Relaxed structures from a DFT study of Ru(CH3C(O)CHC(CH2)O)(acac) adsorbed on Ru(0001)

They can include metastable forms and reference structures, such as a clean host or a free molecule. Learned potentials proposed many of the starting structures, and made any amorphous part.

A slab (C10H13O4Ru101), relaxed in rev-vdW-DF2 with the first 50 atoms held:
128
Lattice="13.5531 0 0 -6.7765 11.7373 0 0 0 25" pbc="T T F"
Ru 0 1.565 6
Ru 2.711 1.565 6
Ru 5.421 1.565 6
Ru 8.132 1.565 6
Ru 10.842 1.565 6
Ru -1.355 3.912 6
Ru 1.355 3.912 6
Ru 4.066 3.912 6
Ru 6.777 3.912 6
Ru 9.487 3.912 6
Ru -2.711 6.26 6
Ru 0 6.26 6
Ru 2.711 6.26 6
Ru 5.421 6.26 6
Ru 8.132 6.26 6
Ru -4.066 8.607 6
Ru -1.355 8.607 6
Ru 1.355 8.607 6
Ru 4.066 8.607 6
Ru 6.776 8.607 6
Ru -5.421 10.955 6
Ru -2.711 10.955 6
Ru 0 10.955 6
Ru 2.711 10.955 6
Ru 5.421 10.955 6
Ru 1.355 0.782 8.138
Ru 4.066 0.782 8.138
Ru 6.777 0.782 8.138
Ru 9.487 0.782 8.138
Ru 12.198 0.782 8.138
Ru 0 3.13 8.138
Ru 2.711 3.13 8.138
Ru 5.421 3.13 8.138
Ru 8.132 3.13 8.138
Ru 10.843 3.13 8.138
Ru -1.355 5.477 8.138
Ru 1.355 5.477 8.138
Ru 4.066 5.477 8.138
Ru 6.777 5.477 8.138
Ru 9.487 5.477 8.138
Ru -2.711 7.825 8.138
Ru 0 7.825 8.138
Ru 2.711 7.825 8.138
Ru 5.421 7.825 8.138
Ru 8.132 7.825 8.138
Ru -4.066 10.172 8.138
Ru -1.355 10.172 8.138
Ru 1.355 10.172 8.138
Ru 4.066 10.172 8.138
Ru 6.777 10.172 8.138
Ru 2.708 1.516 10.227
Ru 1.315 3.929 10.238
Ru 4.101 3.919 10.236
Ru 0.002 1.558 10.291
Ru 5.425 1.555 10.288
Ru 8.129 1.566 10.278
Ru 10.848 1.568 10.28
Ru -1.352 3.909 10.3
Ru 6.775 3.906 10.301
Ru 9.489 3.904 10.281
Ru -2.708 6.253 10.276
Ru -0.006 6.266 10.272
Ru 2.71 6.259 10.296
Ru 5.425 6.268 10.26
Ru 8.134 6.257 10.275
Ru -4.066 8.599 10.288
Ru -1.356 8.606 10.283
Ru 1.353 8.608 10.282
Ru 4.056 8.602 10.286
Ru 6.768 8.603 10.281
Ru -5.427 10.949 10.258
Ru -2.708 10.949 10.253
Ru -0.001 10.957 10.272
Ru 2.71 10.95 10.271
Ru 5.423 10.955 10.275
Ru 2.706 3.165 12.151
Ru 6.817 0.761 12.341
Ru 9.493 0.777 12.344
Ru 12.17 0.769 12.342
Ru 8.143 3.128 12.346
Ru 10.838 3.128 12.347
Ru -1.389 5.483 12.338
Ru 6.824 5.467 12.33
Ru 9.493 5.477 12.343
Ru -2.721 7.819 12.338
Ru 8.155 7.828 12.333
Ru -0.046 7.862 12.345
Ru -4.063 10.145 12.323
Ru -1.362 10.176 12.328
Ru 1.353 10.215 12.332
Ru 4.061 10.223 12.334
Ru 6.783 10.184 12.333
Ru 1.366 0.814 12.41
Ru 4.062 0.805 12.4
Ru 0.012 3.13 12.394
Ru 5.419 3.107 12.389
Ru 4.121 5.435 12.381
Ru 1.324 5.461 12.399
Ru 5.455 7.845 12.391
Ru 2.685 7.862 12.424
Ru 2.797 4.251 14.389
C 2.734 0.952 14.493
C 4.076 1.516 14.491
C 1.413 1.563 14.504
O 1.236 2.936 14.478
O 4.3 2.884 14.458
O 4.327 5.621 14.499
C 4.227 6.968 14.526
O 1.389 5.731 14.558
C 2.946 7.637 14.642
H -0.428 7.699 14.578
C 5.457 7.705 14.587
C 1.655 7.042 14.674
H 6.317 7.133 14.948
H -4.059 11.666 14.883
H 2.995 8.657 15.032
H 5.385 8.717 14.996
H 6.121 1.121 15.067
H -0.64 1.234 15.098
C 0.489 7.821 15.208
H 0.711 8.889 15.308
H -6.358 11.548 15.316
H -1.757 11.47 15.297
C 5.102 0.826 15.367
C 0.371 0.906 15.388
H 0.206 7.396 16.188
H 4.954 1.136 16.418
H 0.54 1.208 16.438

A slab (C10H13O4Ru101), relaxed in rev-vdW-DF2 with the first 50 atoms held:
128
Lattice="13.5531 0 0 -6.7765 11.7373 0 0 0 25" pbc="T T F"
Ru 0 1.565 6
Ru 2.711 1.565 6
Ru 5.421 1.565 6
Ru 8.132 1.565 6
Ru 10.842 1.565 6
Ru -1.355 3.912 6
Ru 1.355 3.912 6
Ru 4.066 3.912 6
Ru 6.777 3.912 6
Ru 9.487 3.912 6
Ru -2.711 6.26 6
Ru 0 6.26 6
Ru 2.711 6.26 6
Ru 5.421 6.26 6
Ru 8.132 6.26 6
Ru -4.066 8.607 6
Ru -1.355 8.607 6
Ru 1.355 8.607 6
Ru 4.066 8.607 6
Ru 6.776 8.607 6
Ru -5.421 10.955 6
Ru -2.711 10.955 6
Ru 0 10.955 6
Ru 2.711 10.955 6
Ru 5.421 10.955 6
Ru 1.355 0.782 8.138
Ru 4.066 0.782 8.138
Ru 6.777 0.782 8.138
Ru 9.487 0.782 8.138
Ru 12.198 0.782 8.138
Ru 0 3.13 8.138
Ru 2.711 3.13 8.138
Ru 5.421 3.13 8.138
Ru 8.132 3.13 8.138
Ru 10.843 3.13 8.138
Ru -1.355 5.477 8.138
Ru 1.355 5.477 8.138
Ru 4.066 5.477 8.138
Ru 6.777 5.477 8.138
Ru 9.487 5.477 8.138
Ru -2.711 7.825 8.138
Ru 0 7.825 8.138
Ru 2.711 7.825 8.138
Ru 5.421 7.825 8.138
Ru 8.132 7.825 8.138
Ru -4.066 10.172 8.138
Ru -1.355 10.172 8.138
Ru 1.355 10.172 8.138
Ru 4.066 10.172 8.138
Ru 6.777 10.172 8.138
Ru 4.064 3.904 10.246
Ru 0 1.565 10.279
Ru 2.709 1.562 10.275
Ru 5.418 1.556 10.284
Ru 8.134 1.565 10.28
Ru 10.845 1.563 10.28
Ru -1.356 3.91 10.271
Ru 1.354 3.912 10.275
Ru 6.775 3.916 10.281
Ru 9.485 3.912 10.272
Ru 5.421 6.233 10.251
Ru -2.712 6.264 10.277
Ru -0.001 6.26 10.276
Ru 2.712 6.25 10.278
Ru 8.135 6.26 10.294
Ru -4.071 8.603 10.291
Ru -1.365 8.601 10.281
Ru 1.341 8.605 10.296
Ru 4.042 8.615 10.252
Ru 6.793 8.607 10.257
Ru -5.412 10.962 10.251
Ru -2.711 10.951 10.278
Ru -0.003 10.955 10.272
Ru 2.699 10.966 10.274
Ru 5.426 10.963 10.282
Ru 1.384 0.781 12.326
Ru 4.059 0.774 12.344
Ru 6.748 0.79 12.335
Ru 2.711 3.133 12.333
Ru 5.417 3.096 12.328
Ru 8.128 3.136 12.333
Ru 0.012 3.158 12.334
Ru 10.844 3.168 12.328
Ru -1.347 5.47 12.343
Ru 1.331 5.461 12.34
Ru 9.532 5.453 12.341
Ru -2.709 7.827 12.343
Ru -0.018 7.819 12.345
Ru 2.677 7.828 12.341
Ru 5.34 7.849 12.273
Ru 6.788 10.14 12.328
Ru -4.061 10.194 12.335
Ru -1.363 10.171 12.343
Ru 1.306 10.156 12.333
Ru 4.035 10.167 12.343
Ru 9.466 0.795 12.392
Ru 12.244 0.805 12.413
Ru 4.074 5.466 12.39
Ru 6.795 5.46 12.428
Ru 8.124 7.829 12.396
O 4.465 7.561 14.163
C 4.594 6.16 14.394
C 5.988 5.691 14.545
O 7.382 7.758 14.506
Ru 5.789 9.103 14.484
O 4.123 10.308 14.516
C 4.119 11.65 14.543
C 9.604 0.564 14.561
C 7.217 6.409 14.624
C 12.125 0.663 14.69
H 11.976 1.716 14.947
H 9.344 6.095 14.911
H 2.016 11.658 14.92
H 9.599 1.562 15.011
H 6.046 4.693 14.991
C 13.363 0.122 15.175
H 2.611 6.045 15.242
O 6.904 10.618 15.22
H 8.327 4.675 15.319
C 8.381 5.771 15.345
H 1.836 0.766 15.458
H 0.635 2.102 15.488
C 3.632 5.713 15.477
H 3.629 4.617 15.558
C 0.823 1.058 15.771
H 8.37 6.111 16.396
H 3.93 6.143 16.453
H 0.776 0.968 16.87

A slab (C10H13O4Ru101), relaxed in rev-vdW-DF2 with the first 50 atoms held:
128
Lattice="13.5531 0 0 -6.7765 11.7373 0 0 0 25" pbc="T T F"
Ru 0 1.565 6
Ru 2.711 1.565 6
Ru 5.421 1.565 6
Ru 8.132 1.565 6
Ru 10.842 1.565 6
Ru -1.355 3.912 6
Ru 1.355 3.912 6
Ru 4.066 3.912 6
Ru 6.777 3.912 6
Ru 9.487 3.912 6
Ru -2.711 6.26 6
Ru 0 6.26 6
Ru 2.711 6.26 6
Ru 5.421 6.26 6
Ru 8.132 6.26 6
Ru -4.066 8.607 6
Ru -1.355 8.607 6
Ru 1.355 8.607 6
Ru 4.066 8.607 6
Ru 6.776 8.607 6
Ru -5.421 10.955 6
Ru -2.711 10.955 6
Ru 0 10.955 6
Ru 2.711 10.955 6
Ru 5.421 10.955 6
Ru 1.355 0.782 8.138
Ru 4.066 0.782 8.138
Ru 6.777 0.782 8.138
Ru 9.487 0.782 8.138
Ru 12.198 0.782 8.138
Ru 0 3.13 8.138
Ru 2.711 3.13 8.138
Ru 5.421 3.13 8.138
Ru 8.132 3.13 8.138
Ru 10.843 3.13 8.138
Ru -1.355 5.477 8.138
Ru 1.355 5.477 8.138
Ru 4.066 5.477 8.138
Ru 6.777 5.477 8.138
Ru 9.487 5.477 8.138
Ru -2.711 7.825 8.138
Ru 0 7.825 8.138
Ru 2.711 7.825 8.138
Ru 5.421 7.825 8.138
Ru 8.132 7.825 8.138
Ru -4.066 10.172 8.138
Ru -1.355 10.172 8.138
Ru 1.355 10.172 8.138
Ru 4.066 10.172 8.138
Ru 6.777 10.172 8.138
Ru 6.776 3.875 10.229
Ru 5.386 6.297 10.238
Ru 8.159 6.294 10.239
Ru -0.002 1.565 10.278
Ru 2.708 1.567 10.276
Ru 5.42 1.565 10.29
Ru 8.12 1.557 10.295
Ru 10.835 1.56 10.278
Ru -1.35 3.914 10.282
Ru 1.359 3.908 10.28
Ru 4.064 3.917 10.302
Ru 9.499 3.917 10.285
Ru -2.703 6.257 10.286
Ru 0.001 6.252 10.279
Ru 2.708 6.253 10.29
Ru -4.067 8.601 10.274
Ru -1.353 8.606 10.283
Ru 1.354 8.605 10.286
Ru 4.071 8.602 10.285
Ru 6.776 8.621 10.252
Ru -5.425 10.951 10.266
Ru -2.713 10.951 10.273
Ru 0.002 10.956 10.278
Ru 2.71 10.955 10.275
Ru 5.42 10.953 10.266
Ru 6.775 5.462 12.147
Ru 4.016 0.74 12.337
Ru 1.344 0.775 12.336
Ru 12.223 0.777 12.331
Ru 0.009 3.116 12.346
Ru 2.672 3.128 12.338
Ru 10.899 3.144 12.327
Ru -1.344 5.477 12.347
Ru 1.355 5.471 12.347
Ru -2.682 7.835 12.336
Ru 0.004 7.817 12.344
Ru 2.686 7.833 12.337
Ru -1.362 10.13 12.329
Ru 1.358 10.123 12.33
Ru -4.077 10.17 12.328
Ru 4.079 10.16 12.335
Ru 6.774 10.202 12.331
Ru 9.525 0.763 12.4
Ru 5.376 3.116 12.405
Ru 8.207 3.147 12.377
Ru 4.093 5.471 12.404
Ru 9.477 5.489 12.392
Ru 5.42 7.803 12.418
Ru 8.139 7.806 12.406
Ru 6.731 0.717 12.476
Ru 6.862 4.268 14.348
O 5.27 5.584 14.414
O 8.356 5.662 14.43
C 8.377 1.592 14.532
O 5.493 2.762 14.505
O 8.43 2.944 14.48
C 5.449 6.966 14.47
C 8.119 7.033 14.467
C 6.768 7.58 14.482
H 3.706 0.803 14.624
C 7.116 0.888 14.647
C 9.626 0.902 14.608
C 5.801 1.431 14.582
H 10.477 1.503 14.938
H 6.742 8.592 14.898
H 2.818 11.626 15.019
H 3.398 7.264 15.089
H -3.401 7.43 15.085
H 0.412 11.618 15.066
C 4.66 0.651 15.181
H -1.903 11.314 15.229
H 4.449 8.686 15.345
H -4.513 8.808 15.32
C 4.409 7.589 15.383
C -4.426 7.714 15.374
H 4.467 1.043 16.196
H 4.587 7.255 16.422
H 8.963 7.385 16.416

A slab (C10H13O4Ru101), relaxed in rev-vdW-DF2 with the first 50 atoms held:
128
Lattice="13.5531 0 0 -6.7765 11.7373 0 0 0 25" pbc="T T F"
Ru 0 1.565 6
Ru 2.711 1.565 6
Ru 5.421 1.565 6
Ru 8.132 1.565 6
Ru 10.842 1.565 6
Ru -1.355 3.912 6
Ru 1.355 3.912 6
Ru 4.066 3.912 6
Ru 6.777 3.912 6
Ru 9.487 3.912 6
Ru -2.711 6.26 6
Ru 0 6.26 6
Ru 2.711 6.26 6
Ru 5.421 6.26 6
Ru 8.132 6.26 6
Ru -4.066 8.607 6
Ru -1.355 8.607 6
Ru 1.355 8.607 6
Ru 4.066 8.607 6
Ru 6.776 8.607 6
Ru -5.421 10.955 6
Ru -2.711 10.955 6
Ru 0 10.955 6
Ru 2.711 10.955 6
Ru 5.421 10.955 6
Ru 1.355 0.782 8.138
Ru 4.066 0.782 8.138
Ru 6.777 0.782 8.138
Ru 9.487 0.782 8.138
Ru 12.198 0.782 8.138
Ru 0 3.13 8.138
Ru 2.711 3.13 8.138
Ru 5.421 3.13 8.138
Ru 8.132 3.13 8.138
Ru 10.843 3.13 8.138
Ru -1.355 5.477 8.138
Ru 1.355 5.477 8.138
Ru 4.066 5.477 8.138
Ru 6.777 5.477 8.138
Ru 9.487 5.477 8.138
Ru -2.711 7.825 8.138
Ru 0 7.825 8.138
Ru 2.711 7.825 8.138
Ru 5.421 7.825 8.138
Ru 8.132 7.825 8.138
Ru -4.066 10.172 8.138
Ru -1.355 10.172 8.138
Ru 1.355 10.172 8.138
Ru 4.066 10.172 8.138
Ru 6.777 10.172 8.138
Ru 0.001 1.563 10.276
Ru 2.71 1.559 10.279
Ru 5.418 1.567 10.276
Ru 8.13 1.566 10.276
Ru 10.844 1.567 10.278
Ru -1.355 3.906 10.266
Ru 1.357 3.902 10.262
Ru 4.068 3.92 10.275
Ru 6.773 3.916 10.267
Ru 9.481 3.918 10.273
Ru 5.418 6.248 10.265
Ru -2.715 6.265 10.28
Ru 0.002 6.276 10.281
Ru 2.713 6.266 10.272
Ru 8.131 6.257 10.266
Ru -4.069 8.609 10.274
Ru -1.362 8.611 10.271
Ru 1.353 8.613 10.268
Ru 4.069 8.606 10.268
Ru 6.778 8.607 10.294
Ru -5.421 10.956 10.277
Ru -2.706 10.958 10.268
Ru -0.001 10.954 10.275
Ru 2.709 10.959 10.268
Ru 5.423 10.96 10.271
Ru 1.354 0.781 12.344
Ru 4.069 0.783 12.343
Ru 6.77 0.788 12.34
Ru 9.485 0.787 12.337
Ru 12.208 0.786 12.341
Ru 0.003 3.086 12.325
Ru 2.708 3.085 12.326
Ru 5.436 3.125 12.343
Ru 8.109 3.11 12.332
Ru 10.841 3.088 12.325
Ru 1.368 5.438 12.343
Ru -1.342 5.451 12.338
Ru 6.763 5.468 12.333
Ru 5.444 7.837 12.34
Ru 8.107 7.835 12.326
Ru -4.075 10.204 12.332
Ru -1.339 10.193 12.33
Ru 1.35 10.2 12.327
Ru 4.075 10.216 12.329
Ru 6.785 10.172 12.338
Ru 4.023 5.434 12.411
Ru 9.487 5.429 12.387
Ru -2.75 7.862 12.396
Ru 0.019 7.897 12.416
Ru 2.788 7.894 12.375
O 1.709 5.597 14.383
C 3.108 5.782 14.425
C 3.576 7.19 14.381
C 9.87 5.136 14.533
O -1.369 5.731 14.469
C -2.653 6.142 14.499
H 4.672 7.272 14.538
Ru 0.258 7.068 14.619
C -3.017 7.546 14.623
H 10.233 4.134 14.793
H -4.091 7.69 14.792
H 8.942 5.409 15.043
C 2.89 8.321 14.95
H 4.662 9.578 15.008
H 3.425 3.845 15.333
O 1.637 8.331 15.268
C -2.208 8.543 15.25
O -0.948 8.45 15.429
H -3.837 9.963 15.364
H 3.122 10.416 15.404
C 3.721 4.892 15.489
H 4.818 4.95 15.465
C 3.683 9.477 15.501
C -2.871 9.753 15.845
H -2.216 10.629 15.756
H 3.367 5.214 16.488
H 3.853 9.29 16.577
H -3.049 9.563 16.918
